Relaxed structures: P63/mmc Ti2AlC(0001) on Pm-3m TiRu(110)

10 cells of Ti2AlC(0001) on 6 of TiRu(110), with [1-100] along [1-11]; the film is strained by +0.4% and −1.7% in the plane and +0.4% along its normal. The learned potential PET-MAD placed the film on the substrate, for up to three pairs of terminations. DFT then relaxed up to 6 Å on each side of the interface, with the rest of the substrate held and the rest of the film rigid, and the same atoms of each slab alone.

The interface (20 Al, 20 C, 36 Ru and 76 Ti atoms), relaxed in r2SCAN+rVV10:
152
Lattice="3.0636 4.3326 0 -12.2544 8.6652 0 0 0 38.4" pbc="T T F"
Ti -3.058 2.167 6.895
Ti 0.006 2.167 6.895
Ti -9.185 6.499 6.895
Ti -6.122 6.499 6.895
Ti -3.058 6.499 6.895
Ti -9.185 10.832 6.895
Ru -4.587 4.33 7.062
Ru -1.523 4.33 7.062
Ru 1.541 4.33 7.062
Ru -10.714 8.662 7.062
Ru -7.65 8.662 7.062
Ru -4.587 8.662 7.062
Ti -6.123 4.332 9.023
Ti -3.059 4.332 9.023
Ti 0.004 4.332 9.023
Ti -12.25 8.664 9.023
Ti -9.187 8.665 9.023
Ti -6.123 8.665 9.023
Ru -1.529 2.165 9.09
Ru -7.657 6.498 9.09
Ru -4.593 6.498 9.09
Ru -1.529 6.498 9.09
Ru -10.72 10.83 9.09
Ru -7.657 10.83 9.09
Ti -0.002 2.166 11.235
Ti -6.129 6.498 11.235
Ti -3.065 6.498 11.235
Ti -0.002 6.498 11.235
Ti -9.193 10.831 11.235
Ti -6.129 10.831 11.235
Ru -4.594 4.332 11.26
Ru -1.531 4.332 11.26
Ru 1.533 4.332 11.26
Ru -10.721 8.665 11.26
Ru -7.658 8.665 11.26
Ru -4.594 8.665 11.26
Ru -1.527 2.166 13.406
Ti -6.123 4.331 13.392
Ti -3.061 4.334 13.39
Ti 0.008 4.328 13.397
Ru -7.658 6.494 13.403
Ru -4.591 6.497 13.4
Ru -1.528 6.498 13.402
Ti -12.25 8.663 13.39
Ti -9.19 8.665 13.396
Ti -6.126 8.662 13.393
Ru -10.721 10.831 13.4
Ru -7.655 10.828 13.403
Ru -10.716 8.668 15.546
Ru -7.654 8.662 15.549
Ti 0.005 2.141 15.587
Ti -3.052 2.19 15.568
Ru -4.587 4.341 15.554
Ru -1.515 4.341 15.556
Ru 1.54 4.319 15.554
Ti -6.122 6.471 15.563
Ti -3.053 6.505 15.568
Ru -4.592 8.645 15.559
Ti -9.183 10.845 15.575
Ti -6.124 10.824 15.581
Ti -0.021 4.352 17.624
Ti -9.157 8.742 17.642
Ru -1.453 2.151 17.739
Ti -3.017 4.389 17.721
Ru -7.766 6.467 17.717
Ru -1.457 6.549 17.722
Ti -6.111 8.558 17.666
Ti -3.074 8.653 17.709
Ti -9.179 12.937 17.721
Ru -4.632 6.472 17.778
Ru -10.71 10.814 17.771
Ru -7.626 10.847 17.759
Ti -2.163 2.856 20.121
Ti -1.858 5.898 20.134
Ti -6.986 6.346 20.098
Ti -4.29 7.623 20.145
Ti -9.177 11.081 20.077
Ti 0.326 1.213 20.153
Ti 0.683 4.176 20.189
Ti -4.577 4.597 20.162
Ti -9.544 8.015 20.17
Ti -6.765 9.418 20.158
C -1.419 1.301 21.332
C 1.348 2.585 21.334
C -3.889 2.998 21.328
C -1.112 4.306 21.29
C -6.318 4.748 21.306
C -3.58 6.045 21.329
C -8.762 6.479 21.298
C -6.022 7.803 21.295
C -11.242 8.225 21.297
C -8.491 9.5 21.296
Ti -7.757 7.92 22.449
Ti -0.415 2.734 22.467
Ti 2.368 4.025 22.461
Ti -2.852 4.447 22.46
Ti -0.107 5.749 22.459
Ti -5.314 6.196 22.46
Ti -2.555 7.49 22.47
Ti -4.995 9.23 22.45
Ti -10.208 9.657 22.463
Ti -7.466 10.956 22.451
Al 0.299 1.121 24.737
Al -2.152 2.854 24.737
Al 0.605 4.154 24.737
Al -4.603 4.587 24.737
Al -1.846 5.887 24.737
Al -7.054 6.32 24.737
Al -4.297 7.62 24.737
Al -9.505 8.053 24.737
Al -6.748 9.353 24.737
Al -9.199 11.086 24.737
Ti -0.413 2.715 26.991
Ti 2.344 4.015 26.991
Ti -2.864 4.448 26.991
Ti -0.107 5.748 26.991
Ti -5.315 6.181 26.991
Ti -2.558 7.481 26.991
Ti -7.766 7.914 26.991
Ti -5.009 9.214 26.991
Ti -10.217 9.647 26.991
Ti -7.46 10.947 26.991
C -1.432 1.272 28.143
C 1.325 2.572 28.143
C -3.883 3.005 28.143
C -1.126 4.305 28.143
C -6.334 4.738 28.143
C -3.577 6.038 28.143
C -8.785 6.471 28.143
C -6.028 7.771 28.143
C -11.236 8.204 28.143
C -8.479 9.504 28.143
Ti 0.305 1.13 29.309
Ti -2.146 2.863 29.309
Ti 0.611 4.163 29.309
Ti -4.597 4.596 29.309
Ti -1.84 5.896 29.309
Ti -7.048 6.329 29.309
Ti -4.291 7.629 29.309
Ti -9.499 8.062 29.309
Ti -6.742 9.362 29.309
Ti -9.193 11.095 29.309
Al -0.395 2.732 31.551
Al 2.362 4.032 31.551
Al -2.846 4.465 31.551
Al -0.089 5.765 31.551
Al -5.297 6.198 31.551
Al -2.54 7.498 31.551
Al -7.748 7.931 31.551
Al -4.99 9.231 31.551
Al -10.199 9.664 31.551
Al -7.441 10.964 31.551

The strained slab of P63/mmc Ti2AlC(0001) alone (20 Al, 20 C and 40 Ti atoms), relaxed in r2SCAN+rVV10:
80
Lattice="3.0636 4.3326 0 -12.2544 8.6652 0 0 0 25.6" pbc="T T F"
Ti 0.347 1.132 7.103
Ti -2.104 2.865 7.103
Ti 0.653 4.165 7.103
Ti -4.555 4.598 7.103
Ti -1.798 5.898 7.103
Ti -7.006 6.332 7.103
Ti -4.248 7.631 7.103
Ti -9.457 8.065 7.103
Ti -6.7 9.364 7.103
Ti -9.15 11.097 7.103
C -1.392 1.273 8.234
C 1.366 2.573 8.234
C -3.842 3.006 8.234
C -1.085 4.306 8.234
C -6.293 4.739 8.234
C -3.536 6.039 8.234
C -8.744 6.472 8.234
C -5.987 7.772 8.234
C -11.195 8.205 8.234
C -8.438 9.505 8.234
Ti -0.371 2.716 9.407
Ti 2.386 4.016 9.407
Ti -2.822 4.449 9.407
Ti -0.065 5.749 9.407
Ti -5.273 6.182 9.407
Ti -2.516 7.482 9.407
Ti -7.724 7.915 9.407
Ti -4.967 9.215 9.407
Ti -10.175 9.648 9.407
Ti -7.418 10.948 9.407
Al 0.332 1.112 11.682
Al -2.119 2.845 11.682
Al 0.639 4.144 11.682
Al -4.569 4.578 11.682
Al -1.812 5.878 11.682
Al -7.02 6.311 11.682
Al -4.263 7.611 11.682
Al -9.471 8.044 11.682
Al -6.714 9.344 11.682
Al -9.165 11.077 11.682
Ti -0.38 2.706 13.935
Ti 2.378 4.006 13.935
Ti -2.831 4.439 13.935
Ti -0.073 5.739 13.935
Ti -5.282 6.172 13.935
Ti -2.524 7.472 13.935
Ti -7.732 7.905 13.935
Ti -4.975 9.205 13.935
Ti -10.183 9.638 13.935
Ti -7.426 10.938 13.935
C -1.399 1.263 15.087
C 1.359 2.563 15.087
C -3.85 2.996 15.087
C -1.092 4.296 15.087
C -6.3 4.729 15.087
C -3.543 6.029 15.087
C -8.751 6.462 15.087
C -5.994 7.762 15.087
C -11.202 8.195 15.087
C -8.445 9.495 15.087
Ti 0.338 1.121 16.253
Ti -2.112 2.854 16.253
Ti 0.645 4.154 16.253
Ti -4.563 4.587 16.253
Ti -1.806 5.887 16.253
Ti -7.014 6.32 16.253
Ti -4.257 7.62 16.253
Ti -9.465 8.053 16.253
Ti -6.708 9.353 16.253
Ti -9.159 11.086 16.253
Al -0.361 2.723 18.495
Al 2.396 4.023 18.495
Al -2.812 4.456 18.495
Al -0.055 5.756 18.495
Al -5.263 6.189 18.495
Al -2.506 7.489 18.495
Al -7.714 7.922 18.495
Al -4.957 9.222 18.495
Al -10.165 9.655 18.495
Al -7.408 10.955 18.495

The interface (20 Al, 20 C, 36 Ru and 76 Ti atoms), relaxed in r2SCAN+rVV10:
152
Lattice="3.0636 4.3326 0 -12.2544 8.6652 0 0 0 38.4" pbc="T T F"
Ti -3.058 2.167 6.987
Ti 0.006 2.167 6.987
Ti -9.185 6.499 6.987
Ti -6.122 6.499 6.987
Ti -3.058 6.499 6.987
Ti -9.185 10.832 6.987
Ru -4.587 4.33 7.154
Ru -1.523 4.33 7.154
Ru 1.541 4.33 7.154
Ru -10.714 8.662 7.154
Ru -7.65 8.662 7.154
Ru -4.587 8.662 7.154
Ti -6.123 4.332 9.116
Ti -3.059 4.332 9.116
Ti 0.004 4.332 9.116
Ti -12.25 8.664 9.116
Ti -9.187 8.665 9.116
Ti -6.123 8.665 9.116
Ru -1.529 2.165 9.182
Ru -7.657 6.498 9.182
Ru -4.593 6.498 9.182
Ru -1.529 6.498 9.182
Ru -10.72 10.83 9.182
Ru -7.657 10.83 9.182
Ti -0.002 2.166 11.327
Ti -6.129 6.498 11.327
Ti -3.065 6.498 11.327
Ti -0.002 6.498 11.327
Ti -9.193 10.831 11.327
Ti -6.129 10.831 11.327
Ru -4.594 4.332 11.353
Ru -1.531 4.332 11.353
Ru 1.533 4.332 11.353
Ru -10.721 8.665 11.353
Ru -7.658 8.665 11.353
Ru -4.594 8.665 11.353
Ru -1.528 2.15 13.489
Ti -6.13 4.338 13.488
Ti -3.062 4.331 13.478
Ti 0.005 4.319 13.481
Ru -7.656 6.506 13.5
Ru -4.596 6.502 13.497
Ru -1.531 6.499 13.493
Ti -9.19 8.668 13.489
Ti -6.122 8.666 13.488
Ru -10.717 10.827 13.498
Ru -7.657 10.83 13.502
Ti -9.185 12.993 13.488
Ti 0.005 2.136 15.649
Ru -1.539 4.3 15.62
Ti -9.183 6.508 15.638
Ti 0.006 6.476 15.626
Ru -4.597 4.345 15.652
Ru 1.533 4.309 15.669
Ti -6.112 6.515 15.663
Ti -3.065 6.508 15.653
Ru -10.717 8.667 15.676
Ru -7.649 8.669 15.68
Ru -4.586 8.679 15.662
Ti -9.187 10.837 15.653
Ti -3.119 4.319 17.746
Ti -0.057 4.276 17.735
Ru -1.514 6.431 17.712
Ru -1.567 2.165 17.826
Ti -6.041 4.349 17.809
Ru -7.673 6.474 17.817
Ti -9.098 8.662 17.833
Ti -6.13 8.694 17.805
Ru -7.641 10.875 17.79
Ti 2.985 4.381 17.858
Ru -4.602 6.574 17.869
Ru -10.667 10.78 17.855
Al 0.234 2.511 19.94
Al -6.267 10.742 19.924
Al -9.025 11.075 19.909
Al -1.813 4.138 20.042
Al 0.712 5.431 20.03
Al -6.629 6.936 19.999
Al -1.997 7.006 20.049
Al -4.394 5.37 20.109
Al -4.384 8.523 20.085
Al -10.659 8.991 20.064
Ti -7.692 8.921 22.2
Ti -0.589 0.717 22.251
Ti -3.074 2.499 22.318
Ti -0.299 3.801 22.316
Ti -5.576 4.182 22.323
Ti -2.764 5.485 22.344
Ti -7.981 5.886 22.331
Ti -10.458 7.57 22.331
Ti -10.166 10.647 22.342
Ti -5.221 7.173 22.353
C -1.324 2.315 23.433
C 1.428 3.613 23.439
C -8.701 7.488 23.434
C -5.971 8.783 23.433
C -8.405 10.485 23.449
C -3.802 4.046 23.478
C -1.017 5.364 23.477
C -6.261 5.757 23.5
C -3.491 7.061 23.501
C -11.156 9.205 23.47
Ti 0.392 2.16 24.602
Ti -2.043 3.897 24.616
Ti 0.73 5.205 24.6
Ti -4.514 5.616 24.637
Ti -1.743 6.935 24.628
Ti -6.981 7.362 24.606
Ti -4.23 8.65 24.629
Ti -9.411 9.065 24.595
Ti -6.668 10.365 24.598
Ti -9.111 12.108 24.602
Al -0.62 0.726 26.891
Al -3.07 2.459 26.891
Al -0.313 3.759 26.891
Al -5.521 4.192 26.891
Al -2.764 5.492 26.891
Al -7.972 5.925 26.891
Al -5.215 7.225 26.891
Al -10.423 7.658 26.891
Al -7.666 8.958 26.891
Al -10.117 10.691 26.891
Ti 0.398 2.161 29.154
Ti -2.053 3.894 29.154
Ti 0.705 5.194 29.154
Ti -4.503 5.627 29.154
Ti -1.746 6.927 29.154
Ti -6.954 7.36 29.154
Ti -4.197 8.66 29.154
Ti -9.405 9.093 29.154
Ti -6.648 10.393 29.154
Ti -9.099 12.126 29.154
C -1.34 2.301 30.306
C 1.417 3.601 30.306
C -3.791 4.035 30.306
C -1.034 5.334 30.306
C -6.242 5.767 30.306
C -3.484 7.067 30.306
C -8.693 7.5 30.306
C -5.935 8.8 30.306
C -11.144 9.234 30.306
C -8.386 10.533 30.306
Ti -0.626 0.711 31.469
Ti -3.077 2.443 31.469
Ti -0.32 3.743 31.469
Ti -5.528 4.177 31.469
Ti -2.771 5.476 31.469
Ti -7.979 5.91 31.469
Ti -5.221 7.209 31.469
Ti -10.43 7.643 31.469
Ti -7.672 8.942 31.469
Ti -10.123 10.675 31.469

The strained slab of P63/mmc Ti2AlC(0001) alone (20 Al, 20 C and 40 Ti atoms), relaxed in r2SCAN+rVV10:
80
Lattice="3.0636 4.3326 0 -12.2544 8.6652 0 0 0 25.6" pbc="T T F"
Al 0.389 2.13 7.098
Al -2.062 3.863 7.098
Al 0.695 5.163 7.098
Al -4.513 5.596 7.098
Al -1.756 6.896 7.098
Al -6.965 7.329 7.098
Al -4.207 8.629 7.098
Al -9.415 9.062 7.098
Al -6.659 10.362 7.098
Al -9.109 12.095 7.098
Ti -0.63 0.692 9.332
Ti -3.081 2.425 9.332
Ti -0.323 3.725 9.332
Ti -5.532 4.158 9.332
Ti -2.774 5.458 9.332
Ti -7.983 5.891 9.332
Ti -5.225 7.191 9.332
Ti -10.433 7.624 9.332
Ti -7.676 8.924 9.332
Ti -10.127 10.657 9.332
C -1.344 2.281 10.497
C 1.413 3.581 10.497
C -3.795 4.014 10.497
C -1.038 5.314 10.497
C -6.246 5.747 10.497
C -3.489 7.047 10.497
C -8.697 7.481 10.497
C -5.94 8.78 10.497
C -11.148 9.214 10.497
C -8.39 10.513 10.497
Ti 0.394 2.14 11.638
Ti -2.057 3.873 11.638
Ti 0.7 5.173 11.638
Ti -4.508 5.606 11.638
Ti -1.751 6.906 11.638
Ti -6.959 7.339 11.638
Ti -4.202 8.639 11.638
Ti -9.41 9.072 11.638
Ti -6.653 10.372 11.638
Ti -9.103 12.105 11.638
Al -0.621 0.709 13.918
Al -3.072 2.442 13.918
Al -0.314 3.742 13.918
Al -5.522 4.175 13.918
Al -2.765 5.475 13.918
Al -7.973 5.908 13.918
Al -5.216 7.208 13.918
Al -10.424 7.641 13.918
Al -7.667 8.941 13.918
Al -10.118 10.674 13.918
Ti 0.397 2.144 16.182
Ti -2.054 3.877 16.182
Ti 0.704 5.177 16.182
Ti -4.505 5.61 16.182
Ti -1.747 6.91 16.182
Ti -6.956 7.343 16.182
Ti -4.198 8.643 16.182
Ti -9.406 9.076 16.182
Ti -6.649 10.376 16.182
Ti -9.1 12.109 16.182
C -1.341 2.285 17.334
C 1.416 3.584 17.334
C -3.792 4.018 17.334
C -1.035 5.317 17.334
C -6.243 5.751 17.334
C -3.486 7.051 17.334
C -8.694 7.484 17.334
C -5.936 8.784 17.334
C -11.145 9.217 17.334
C -8.387 10.517 17.334
Ti -0.627 0.694 18.496
Ti -3.078 2.427 18.496
Ti -0.321 3.727 18.496
Ti -5.529 4.16 18.496
Ti -2.772 5.46 18.496
Ti -7.98 5.893 18.496
Ti -5.223 7.193 18.496
Ti -10.431 7.626 18.496
Ti -7.674 8.926 18.496
Ti -10.124 10.659 18.496
